Relaxed surfaces of FePd2 (P63/mmc)

Miller indices refer to the conventional cell with roughly a = 2.7 Å, c = 13.1 Å. A slab's termination, or an adsorbate's site, needn't be the most stable one. Unless it was free, the lattice is the bulk crystal's, which may come from another functional.

A (10-11) slab (10 Fe and 20 Pd atoms, net moment 38.3 μB), relaxed in r2SCAN:
30
Lattice="2.7355 0 0 1.3677 13.3263 0 0 0 24.7707" pbc="T T F"
Pd 1.368 7.885 7.219
Pd 1.368 1.03 7.513
Fe 2.735 3.184 7.464
Pd 1.368 11.872 7.903
Pd 1.368 5.201 8.186
Fe 2.735 9.692 8.404
Fe 1.368 2.793 9.527
Pd 2.735 7.326 9.503
Pd 2.735 0.595 9.861
Pd 2.735 11.464 10.246
Pd 2.735 4.736 10.586
Fe 1.368 9.252 10.653
Fe 2.735 2.382 11.808
Pd 1.368 6.911 11.84
Pd 1.368 0.188 12.2
Pd 1.368 11.033 12.57
Pd 1.368 4.309 12.931
Fe 2.735 8.838 12.963
Fe 1.368 1.968 14.118
Pd 2.735 6.484 14.185
Pd 1.368 13.083 14.524
Pd 2.735 10.625 14.909
Fe 1.368 8.428 15.244
Pd 2.735 3.895 15.267
Fe 2.735 1.529 16.366
Pd 1.368 6.02 16.584
Pd 2.735 12.675 16.868
Fe 2.735 8.037 17.306
Pd 1.368 10.191 17.257
Pd 1.368 3.336 17.552

A (0001) slab (2 Fe and 4 Pd atoms, net moment 7.7 μB), relaxed in r2SCAN:
6
Lattice="2.7355 0 0 -1.3677 2.369 0 0 0 25.0249" pbc="T T F"
Pd 0 1.579 7.168
Fe 0 0 9.234
Pd 0 1.579 11.327
Pd 1.368 0.79 13.698
Fe 0 0 15.791
Pd 1.368 0.79 17.857

A (10-13) slab (10 Fe and 20 Pd atoms, net moment 38.6 μB), relaxed in r2SCAN:
30
Lattice="2.7355 0 0 1.3677 14.9161 0 0 0 23.6527" pbc="T T F"
Fe 2.735 8.644 7.363
Pd 2.735 6.154 7.501
Pd 1.368 10.875 7.461
Pd 2.735 3.197 7.804
Pd 2.735 13.402 7.837
Fe 2.735 0.627 8.281
Fe 1.368 7.522 9.248
Pd 1.368 4.933 9.552
Pd 2.735 9.777 9.584
Pd 1.368 2.101 9.891
Pd 1.368 12.238 9.933
Fe 2.735 14.416 10.272
Fe 2.735 6.362 11.302
Pd 1.368 8.578 11.622
Pd 2.735 3.808 11.681
Pd 2.735 0.949 11.971
Pd 2.735 11.096 12.031
Fe 1.368 13.312 12.351
Fe 1.368 5.258 13.38
Pd 2.735 7.435 13.719
Pd 1.368 2.656 13.761
Pd 1.368 9.896 14.069
Pd 2.735 14.74 14.1
Fe 2.735 12.151 14.405
Fe 2.735 4.131 15.371
Pd 2.735 1.56 15.849
Pd 1.368 6.271 15.816
Pd 2.735 8.798 16.192
Pd 1.368 13.52 16.152
Fe 1.368 11.03 16.289

A (10-10) slab (10 Fe and 20 Pd atoms, net moment 38.1 μB), relaxed in r2SCAN:
30
Lattice="2.7355 0 0 0 13.1141 0 0 0 26.125" pbc="T T F"
Fe 0 3.279 7.524
Pd 1.368 1.164 7.921
Pd 1.368 5.393 7.921
Pd 0 7.767 8.707
Pd 0 11.905 8.707
Fe 1.368 3.279 9.607
Fe 1.368 9.836 9.551
Pd 0 1.164 10.304
Pd 0 5.393 10.304
Pd 1.368 7.752 11.08
Pd 1.368 11.919 11.08
Fe 0 3.279 11.916
Fe 0 9.836 11.877
Pd 1.368 1.183 12.674
Pd 1.368 5.374 12.674
Pd 0 7.74 13.451
Pd 0 11.931 13.451
Fe 1.368 3.279 14.248
Fe 1.368 9.836 14.209
Pd 0 1.195 15.045
Pd 0 5.362 15.045
Pd 1.368 7.721 15.821
Pd 1.368 11.95 15.821
Fe 0 9.836 16.518
Fe 0 3.279 16.574
Pd 1.368 1.21 17.418
Pd 1.368 5.348 17.418
Pd 0 7.722 18.204
Pd 0 11.95 18.204
Fe 1.368 9.836 18.601

A (20-23) slab (18 Fe and 36 Pd atoms, net moment 69.2 μB), relaxed in r2SCAN with the first 22 atoms held:
54
Lattice="2.7355 0 0 1.3677 27.174 0 0 0 24.736" pbc="T T F"
Fe 2.735 15.822 10.57
Pd 2.735 4.359 10.736
Pd 1.368 13.594 10.784
Pd 2.735 11.101 10.927
Pd 1.368 20.336 10.975
Fe 1.368 8.874 11.141
Fe 2.735 1.925 11.713
Pd 1.368 17.637 11.88
Pd 2.735 26.872 11.928
Pd 1.368 6.44 12.118
Pd 1.368 24.378 12.07
Fe 2.735 22.151 12.285
Fe 1.368 15.202 12.856
Pd 1.368 3.74 13.023
Pd 2.735 12.975 13.071
Pd 1.368 10.482 13.213
Pd 2.735 19.717 13.261
Fe 2.735 8.254 13.428
Fe 1.368 1.306 14
Pd 2.735 17.017 14.166
Pd 1.368 26.252 14.214
Pd 2.735 23.759 14.357
Pd 1.368 0.942 7.327
Fe 2.735 3.094 7.446
Pd 1.368 25.605 7.491
Pd 1.368 7.787 7.606
Fe 2.735 23.42 7.919
Pd 1.368 5.027 8.372
Pd 2.735 14.202 8.469
Pd 1.368 11.709 8.636
Fe 1.368 16.368 8.596
Pd 2.735 21.033 8.671
Fe 2.735 9.495 8.937
Fe 1.368 2.534 9.482
Pd 2.735 18.318 9.529
Pd 2.735 0.322 9.631
Pd 2.735 7.044 9.833
Pd 2.735 25.038 9.811
Fe 1.368 22.775 10.024
Pd 2.735 5.815 14.394
Fe 1.368 21.543 14.517
Fe 2.735 14.566 15.049
Pd 2.735 3.124 15.308
Pd 1.368 12.335 15.356
Pd 2.735 9.805 15.531
Fe 1.368 7.612 15.628
Pd 1.368 19.034 15.619
Fe 2.735 0.684 16.209
Pd 1.368 16.271 16.385
Fe 2.735 20.982 16.522
Pd 2.735 25.635 16.505
Pd 1.368 5.199 16.66
Pd 1.368 23.134 16.665
Pd 1.368 2.388 17.532

A (20-23) slab (18 Fe and 36 Pd atoms, net moment 69.4 μB), relaxed in r2SCAN:
54
Lattice="2.7355 0 0 1.3677 27.174 0 0 0 23.9978" pbc="T T F"
Pd 1.368 0.922 7.331
Pd 1.368 18.797 7.387
Fe 2.735 3.077 7.474
Pd 1.368 25.577 7.501
Pd 1.368 7.815 7.594
Fe 2.735 23.38 7.923
Pd 1.368 5.032 8.368
Fe 1.368 16.452 8.423
Pd 2.735 14.27 8.453
Pd 1.368 11.741 8.643
Pd 2.735 20.97 8.563
Fe 2.735 9.521 8.931
Fe 1.368 2.529 9.489
Pd 2.735 0.313 9.631
Pd 2.735 18.266 9.656
Pd 2.735 7.061 9.808
Pd 2.735 25.017 9.816
Fe 1.368 22.75 9.993
Fe 2.735 15.81 10.595
Pd 2.735 4.371 10.727
Pd 1.368 13.606 10.757
Pd 2.735 11.113 10.939
Pd 1.368 20.351 10.947
Fe 1.368 8.889 11.126
Fe 2.735 1.932 11.723
Pd 1.368 17.624 11.912
Pd 2.735 26.887 11.922
Pd 1.368 6.452 12.086
Pd 1.368 24.364 12.076
Fe 2.735 22.144 12.275
Fe 1.368 15.187 12.872
Pd 1.368 3.725 13.05
Pd 2.735 12.963 13.059
Pd 1.368 10.47 13.241
Pd 2.735 19.705 13.271
Fe 2.735 8.266 13.403
Fe 1.368 1.326 14.005
Pd 2.735 17.016 14.19
Pd 1.368 26.233 14.182
Pd 2.735 5.81 14.342
Pd 2.735 23.763 14.367
Fe 1.368 21.547 14.509
Fe 2.735 14.556 15.067
Pd 2.735 3.106 15.434
Pd 1.368 12.336 15.355
Pd 2.735 9.806 15.545
Fe 1.368 7.624 15.575
Pd 1.368 19.044 15.63
Fe 2.735 0.696 16.075
Pd 1.368 16.261 16.403
Fe 2.735 20.999 16.524
Pd 2.735 25.673 16.497
Pd 1.368 5.279 16.61
Pd 1.368 23.154 16.667

A (20-21) slab (18 Fe and 36 Pd atoms, net moment 68.9 μB), relaxed in r2SCAN:
54
Lattice="2.7355 0 0 1.3677 26.3349 0 0 0 25.4872" pbc="T T F"
Fe 2.735 3.252 7.523
Pd 1.368 1.11 7.729
Pd 1.368 20.981 7.954
Pd 1.368 5.317 8.128
Pd 1.368 25.013 8.31
Fe 2.735 16.293 8.667
Pd 1.368 14.142 8.889
Fe 2.735 22.883 8.983
Pd 2.735 7.594 9.152
Pd 1.368 18.384 9.169
Pd 2.735 11.712 9.489
Fe 1.368 3.057 9.599
Pd 2.735 0.891 10.101
Fe 1.368 9.58 10.163
Pd 2.735 20.618 10.272
Pd 2.735 5.09 10.501
Fe 1.368 16.097 10.715
Pd 2.735 24.808 10.676
Pd 2.735 13.945 11.267
Fe 1.368 22.64 11.263
Pd 1.368 7.36 11.515
Pd 2.735 18.123 11.599
Fe 2.735 2.843 11.9
Pd 1.368 11.529 11.853
Fe 2.735 9.381 12.421
Pd 1.368 0.687 12.461
Pd 1.368 20.407 12.627
Pd 1.368 4.863 12.86
Pd 1.368 24.583 13.026
Fe 2.735 15.888 13.066
Pd 1.368 13.74 13.635
Fe 2.735 22.426 13.587
Pd 2.735 7.146 13.888
Pd 1.368 17.91 13.972
Fe 1.368 2.63 14.224
Pd 2.735 11.325 14.22
Pd 2.735 0.461 14.811
Fe 1.368 9.173 14.772
Pd 2.735 20.18 14.986
Pd 2.735 4.652 15.215
Fe 1.368 15.689 15.324
Pd 2.735 24.378 15.386
Fe 1.368 22.212 15.889
Pd 2.735 13.557 15.998
Pd 1.368 6.885 16.318
Pd 2.735 17.675 16.335
Fe 2.735 2.386 16.504
Pd 1.368 11.127 16.598
Fe 2.735 8.976 16.82
Pd 1.368 0.257 17.177
Pd 1.368 19.952 17.36
Pd 1.368 4.288 17.533
Pd 1.368 24.159 17.758
Fe 2.735 22.017 17.964

A (10-12) slab (10 Fe and 20 Pd atoms, net moment 38.3 μB), relaxed in r2SCAN with the first 11 atoms held:
30
Lattice="2.7355 0 0 0 13.9437 0 0 0 24.6776" pbc="T T F"
Fe 1.368 0.669 10.822
Fe 0 7.64 10.822
Pd 1.368 9.878 10.791
Pd 0 12.375 10.853
Pd 0 5.134 11.596
Pd 0 2.37 12.276
Pd 0 9.073 13.019
Fe 1.368 6.835 13.05
Pd 1.368 11.57 13.081
Fe 0 13.807 13.05
Pd 1.368 4.329 13.824
Pd 0 6.861 7.216
Pd 0 3.987 7.853
Pd 0 10.707 8.565
Pd 1.368 13.247 8.598
Fe 0 1.496 8.682
Fe 1.368 8.455 8.67
Pd 1.368 5.941 9.368
Pd 1.368 3.181 10.06
Pd 1.368 1.576 14.541
Fe 0 6.059 15.222
Pd 1.368 8.275 15.256
Pd 0 10.737 15.28
Fe 1.368 13.007 15.263
Pd 0 3.477 16.118
Pd 0 0.686 16.767
Fe 1.368 5.346 17.177
Fe 0 12.194 17.305
Pd 0 7.48 17.503
Pd 1.368 9.987 17.548

A (10-12) slab (10 Fe and 20 Pd atoms, net moment 38.4 μB), relaxed in r2SCAN:
30
Lattice="2.7355 0 0 0 13.9437 0 0 0 24.7399" pbc="T T F"
Pd 1.368 4.704 7.23
Pd 0 0.107 7.916
Pd 1.368 11.493 7.886
Fe 1.368 2.286 8.066
Fe 0 9.261 8.113
Pd 0 6.8 8.528
Pd 0 3.987 9.453
Fe 1.368 8.454 10.112
Pd 0 10.723 10.146
Fe 0 1.461 10.191
Pd 1.368 13.198 10.152
Pd 1.368 5.988 10.847
Pd 1.368 3.161 11.656
Pd 1.368 9.861 12.34
Fe 1.368 0.67 12.371
Fe 0 7.639 12.369
Pd 0 12.392 12.399
Pd 0 5.148 13.084
Pd 0 2.32 13.893
Fe 1.368 6.848 14.549
Pd 0 9.054 14.588
Pd 1.368 11.529 14.594
Fe 0 13.799 14.628
Pd 1.368 4.321 15.287
Pd 1.368 1.509 16.212
Fe 1.368 12.991 16.626
Fe 0 6.023 16.674
Pd 1.368 8.201 16.824
Pd 0 10.759 16.854
Pd 0 3.605 17.51

A (11-20) slab (16 Fe and 32 Pd atoms, net moment 62.5 μB), relaxed in r2SCAN:
48
Lattice="4.738 0 0 0 13.1141 0 0 0 23.8542" pbc="T T F"
Pd 1.575 1.234 7.166
Pd 1.575 5.323 7.166
Pd 3.163 7.791 7.166
Pd 3.163 11.88 7.166
Fe 0.125 3.279 7.361
Fe 4.613 9.836 7.361
Pd 3.946 1.186 8.438
Pd 3.946 5.371 8.438
Pd 0.792 7.743 8.438
Pd 0.792 11.928 8.438
Fe 2.361 3.279 8.604
Fe 2.377 9.836 8.604
Pd 1.574 1.171 9.873
Fe 0.002 3.279 9.908
Pd 1.574 5.386 9.873
Pd 3.164 7.728 9.873
Fe 4.736 9.836 9.908
Pd 3.164 11.943 9.873
Pd 3.943 1.184 11.243
Pd 3.943 5.373 11.243
Pd 0.795 7.741 11.243
Pd 0.795 11.93 11.243
Fe 2.361 3.279 11.262
Fe 2.377 9.836 11.262
Pd 1.574 1.184 12.611
Fe 4.73 3.279 12.593
Pd 1.574 5.373 12.611
Pd 3.164 7.741 12.611
Fe 0.008 9.836 12.593
Pd 3.164 11.93 12.611
Fe 2.371 3.279 13.946
Fe 2.367 9.836 13.946
Pd 3.943 1.171 13.982
Pd 3.943 5.386 13.982
Pd 0.795 7.728 13.982
Pd 0.795 11.943 13.982
Fe 4.73 3.279 15.25
Fe 0.008 9.836 15.25
Pd 1.577 1.186 15.416
Pd 1.577 5.371 15.416
Pd 3.161 7.743 15.416
Pd 3.161 11.928 15.416
Fe 2.494 3.279 16.493
Fe 2.244 9.836 16.493
Pd 3.944 1.234 16.688
Pd 3.944 5.323 16.688
Pd 0.794 7.791 16.688
Pd 0.794 11.88 16.688

A (10-14) slab (12 Fe and 24 Pd atoms, net moment 46.2 μB), relaxed in r2SCAN:
36
Lattice="2.7355 0 0 0 16.1794 0 0 0 25.0535" pbc="T T F"
Pd 1.368 0.702 7.176
Pd 0 5.288 7.706
Pd 0 8.204 7.774
Fe 0 2.718 7.86
Fe 0 10.676 7.936
Pd 1.368 12.855 8.286
Pd 0 15.281 8.958
Pd 1.368 3.928 9.647
Fe 1.368 1.25 9.67
Pd 1.368 6.764 9.68
Fe 1.368 9.349 9.683
Pd 0 11.535 10.282
Pd 1.368 13.925 10.924
Pd 0 2.502 11.525
Fe 0 16.05 11.523
Pd 0 5.38 11.642
Fe 0 7.952 11.609
Pd 1.368 10.11 12.178
Pd 0 12.537 12.876
Pd 1.368 1.087 13.412
Fe 1.368 14.695 13.444
Pd 1.368 3.965 13.529
Fe 1.368 6.597 13.53
Pd 0 8.722 14.13
Pd 1.368 11.111 14.772
Pd 0 2.539 15.407
Fe 0 5.217 15.383
Fe 0 13.298 15.371
Pd 0 15.883 15.373
Pd 1.368 7.366 16.095
Pd 0 9.791 16.768
Fe 1.368 11.97 17.118
Fe 1.368 3.749 17.193
Pd 1.368 1.179 17.348
Pd 1.368 14.443 17.28
Pd 0 5.765 17.878

A (21-30) slab (24 Fe and 48 Pd atoms, net moment 92.9 μB), relaxed in r2SCAN:
72
Lattice="7.2374 0 0 0 13.1141 0 0 0 25.0248" pbc="T T F"
Fe 0.14 3.279 7.418
Pd 1.536 1.226 7.489
Pd 1.536 5.331 7.489
Pd 3.076 7.75 7.772
Pd 3.076 11.921 7.772
Pd 6.194 1.219 8.3
Fe 4.701 3.279 8.257
Pd 6.194 5.338 8.3
Fe 4.416 9.836 8.337
Pd 0.507 7.745 8.616
Pd 0.507 11.926 8.616
Fe 1.998 9.836 8.964
Fe 2.07 3.279 9.058
Pd 3.645 1.18 9.17
Pd 3.645 5.377 9.17
Pd 5.195 7.714 9.462
Pd 5.195 11.957 9.462
Fe 6.736 9.836 9.833
Fe 6.751 3.279 9.898
Pd 1.043 1.162 10.136
Pd 1.043 5.395 10.136
Pd 2.598 7.747 10.419
Pd 2.598 11.924 10.419
Fe 4.135 3.279 10.759
Fe 4.17 9.836 10.763
Pd 5.678 1.179 11.019
Pd 5.678 5.378 11.019
Pd 7.228 7.747 11.306
Pd 7.228 11.924 11.306
Fe 1.548 3.279 11.637
Fe 1.537 9.836 11.595
Pd 3.105 1.189 11.927
Pd 3.105 5.368 11.927
Pd 4.659 7.737 12.21
Pd 4.659 11.934 12.21
Fe 6.181 3.279 12.522
Fe 6.226 9.836 12.502
Pd 0.511 1.18 12.815
Pd 0.511 5.377 12.815
Pd 2.065 7.746 13.098
Pd 2.065 11.925 13.098
Fe 3.632 3.279 13.43
Fe 3.621 9.836 13.387
Pd 5.179 1.19 13.719
Pd 5.179 5.367 13.719
Pd 6.729 7.736 14.006
Pd 6.729 11.935 14.006
Fe 1 3.279 14.262
Fe 1.035 9.836 14.266
Pd 2.572 1.19 14.606
Pd 2.572 5.367 14.606
Pd 4.126 7.719 14.889
Pd 4.126 11.952 14.889
Fe 5.656 9.836 15.127
Fe 5.671 3.279 15.192
Pd 7.212 1.157 15.563
Pd 7.212 5.4 15.563
Pd 1.525 7.737 15.855
Pd 1.525 11.934 15.855
Fe 3.099 9.836 15.967
Fe 3.172 3.279 16.06
Pd 4.662 1.188 16.408
Pd 4.662 5.369 16.408
Fe 0.754 3.279 16.688
Pd 6.213 7.776 16.725
Pd 6.213 11.895 16.725
Fe 0.468 9.836 16.768
Pd 2.094 1.193 17.252
Pd 2.094 5.364 17.252
Pd 3.633 7.783 17.536
Pd 3.633 11.888 17.536
Fe 5.029 9.836 17.607
